Relaxed structures: Pm-3n Nb3Sn(110) on P21/m HfS3(001)

1 cell of Nb3Sn(110) on 2 of HfS3(001), with [001] along [100]; the film is strained by −3.7% and −4.0% in the plane and +4.0% along its normal. The learned potential PET-MAD placed the film on the substrate, for up to three pairs of terminations. DFT then relaxed up to 6 Å on each side of the interface, with the rest of the substrate held and the rest of the film rigid, and the same atoms of each slab alone.

The interface (12 Hf, 24 Nb, 36 S and 8 Sn atoms), relaxed in r2SCAN+rVV10:
80
Lattice="0 5.0957 0 -7.1818 0 0 0 0 53.76" pbc="T T F"
S -6.289 1.917 6.993
S -2.698 1.917 6.993
S -6.282 4.937 6.983
S -2.692 4.937 6.983
Hf -4.49 0.877 8.542
Hf -0.899 0.877 8.542
S -4.49 3.425 9.443
S -0.899 3.425 9.443
S -6.285 0.874 10.39
S -2.694 0.874 10.39
Hf -6.284 3.424 11.288
Hf -2.693 3.424 11.288
S -4.489 2.38 12.833
S -0.898 2.38 12.833
S -4.489 4.452 12.848
S -0.898 4.452 12.848
S -6.284 1.025 15.891
S -2.693 1.025 15.891
S -6.284 3.098 15.906
S -2.693 3.098 15.906
Hf -4.489 2.054 17.452
Hf -0.898 2.054 17.452
S -4.489 4.603 18.353
S -0.898 4.603 18.353
S -6.284 2.053 19.305
S -2.693 2.053 19.305
Hf -6.284 4.602 20.206
Hf -2.693 4.602 20.206
S -4.489 0.535 21.767
S -0.898 0.535 21.767
S -4.489 3.558 21.752
S -0.898 3.558 21.752
S -6.284 2.203 24.809
S -2.693 2.203 24.809
S -6.284 4.276 24.825
S -2.693 4.276 24.825
Hf -4.489 3.232 26.37
Hf -0.898 3.232 26.37
S -4.525 0.685 27.291
S -0.826 0.685 27.321
S -2.718 3.232 28.177
S -6.253 3.232 28.264
Hf -2.721 0.685 29.09
Hf -6.179 0.685 29.274
S -0.927 1.908 30.492
S -0.928 4.557 30.492
S -4.334 1.972 30.772
S -4.335 4.494 30.774
Nb -2.353 0.684 32.185
Nb -0.404 3.233 32.46
Nb -5.037 1.979 33.217
Nb -5.038 4.486 33.219
Nb -0.514 0.684 34.14
Nb -2.314 3.232 34.099
Sn -3.24 0.685 35.122
Sn -6.794 3.232 35.208
Nb -5.938 0.685 36.224
Nb -4.082 3.232 36.206
Nb -1.45 1.962 37.087
Nb -1.45 4.503 37.087
Nb -4.113 0.685 38.025
Nb -5.951 3.232 38.026
Sn -6.83 0.685 39.044
Sn -3.238 3.233 39.047
Nb -2.362 0.685 40.065
Nb -0.522 3.232 40.063
Nb -5.035 1.961 40.99
Nb -5.036 4.509 40.991
Nb -0.512 0.687 41.927
Nb -2.375 3.234 41.928
Sn -3.237 0.686 42.905
Sn -6.833 3.234 42.904
Nb -5.893 0.687 43.962
Nb -4.178 3.234 43.959
Nb -1.441 1.962 44.818
Nb -1.446 4.509 44.819
Nb -4.028 0.685 45.814
Nb -6.041 3.236 45.812
Sn -6.851 0.687 46.794
Sn -3.223 3.233 46.794

The strained slab of Pm-3n Nb3Sn(110) alone (24 Nb and 8 Sn atoms), relaxed in r2SCAN+rVV10:
32
Lattice="0 5.0957 0 -7.1818 0 0 0 0 28" pbc="T T F"
Nb -2.452 0.685 6.815
Nb -0.253 3.232 6.815
Nb -4.945 1.954 7.717
Nb -4.941 4.502 7.716
Nb -0.435 0.681 8.353
Nb -2.27 3.229 8.353
Sn -3.117 0.682 9.598
Sn -6.769 3.229 9.598
Nb -5.845 0.681 10.593
Nb -4.041 3.229 10.593
Nb -1.353 1.955 11.507
Nb -1.353 4.503 11.507
Nb -4.023 0.681 12.412
Nb -5.862 3.227 12.414
Sn -6.74 0.681 13.432
Sn -3.149 3.229 13.434
Nb -2.272 0.681 14.453
Nb -0.433 3.228 14.451
Nb -4.946 1.956 15.378
Nb -4.947 4.504 15.379
Nb -0.423 0.682 16.314
Nb -2.286 3.229 16.315
Sn -3.148 0.681 17.293
Sn -6.744 3.23 17.292
Nb -5.804 0.682 18.35
Nb -4.089 3.23 18.347
Nb -1.351 1.957 19.206
Nb -1.357 4.505 19.206
Nb -3.939 0.681 20.201
Nb -5.952 3.232 20.2
Sn -6.762 0.683 21.182
Sn -3.134 3.229 21.182
